Relaxed crystal structures

WOBr2Cl2 (C2/m), relaxed in r2SCAN+D4:
{"group": "C2/m", "cell": {"a": 12.469, "b": 3.76, "c": 8.64, "beta": 132.34}, "sites": [["W", "2a", 0, 0, 0], ["O", "2b", 0, 0.5, 0], ["Br", "4i", 0.0664, 0, 0.3405], ["Cl", "4i", 0.2417, 0, 0.1692]]}

WO2Br2 (Fmm2), relaxed in r2SCAN+D4:
{"group": "Fmm2", "cell": {"a": 15.289, "b": 5.408, "c": 5.435}, "sites": [["W", "4a", 0, 0, 0], ["O", "8c", 0, 0.249, 0.2117], ["Br", "8d", 0.1591, 0, 0.9351]]}

BrCl (P3121), relaxed in r2SCAN+D4:
{"group": "P3_121", "cell": {"a": 4.199, "c": 11.943}, "sites": [["Cl", "3a", 0.3662, 0, "1/3"], ["Br", "3b", 0.8495, 0, "5/6"]]}

Br5Cl (C2), relaxed in r2SCAN+D4:
{"group": "C2", "cell": {"a": 7.438, "b": 4.161, "c": 12.478, "beta": 88.02}, "sites": [["Cl", "2a", 0, 0.365, 0], ["Br", "4c", 0.0804, 0.0828, 0.1624], ["Br", "4c", 0.1984, 0.8368, 0.3292], ["Br", "2b", 0, 0.8783, 0.5]]}

Br2Cl (C2), relaxed in r2SCAN+D4:
{"group": "C2", "cell": {"a": 6.649, "b": 5.159, "c": 11.244, "beta": 102.05}, "sites": [["Br", "2a", 0, 0, 0], ["Br", "4c", 0.072, 0.68, 0.173], ["Cl", "4c", 0.1612, 0.3498, 0.3289], ["Br", "2b", 0, 0.3775, 0.5]]}

BrCl (P4122), relaxed in r2SCAN+D4:
{"group": "P4_122", "cell": {"a": 4.268, "c": 13.516}, "sites": [["Cl", "4a", 0, 0.5631, 0], ["Br", "4c", 0.7408, 0.7408, 0.375]]}

Br3Cl (Pma2), relaxed in r2SCAN+D4:
{"group": "Pma2", "cell": {"a": 15.079, "b": 4.041, "c": 4.362}, "sites": [["Cl", "2a", 0, 0, 0], ["Br", "4d", 0.1203, 0.2223, 0.3076], ["Br", "2c", 0.25, 0.4576, 0.5976]]}

Br2O (Pna21), relaxed in r2SCAN+D4:
{"group": "Pna2_1", "cell": {"a": 7.535, "b": 4.163, "c": 9.262}, "sites": [["O", "4a", 0.1823, -0.0166, 0], ["Br", "4a", 0.396, 0.203, -0.0215], ["Br", "4a", 0.1545, -0.1271, 0.2066]]}

WO2Cl2 (Fmm2), relaxed in r2SCAN+D4:
{"group": "Fmm2", "cell": {"a": 14.1, "b": 5.43, "c": 5.462}, "sites": [["W", "4a", 0, 0, 0], ["O", "8c", 0, 0.2477, 0.2077], ["Cl", "8d", 0.1603, 0, 0.9276]]}
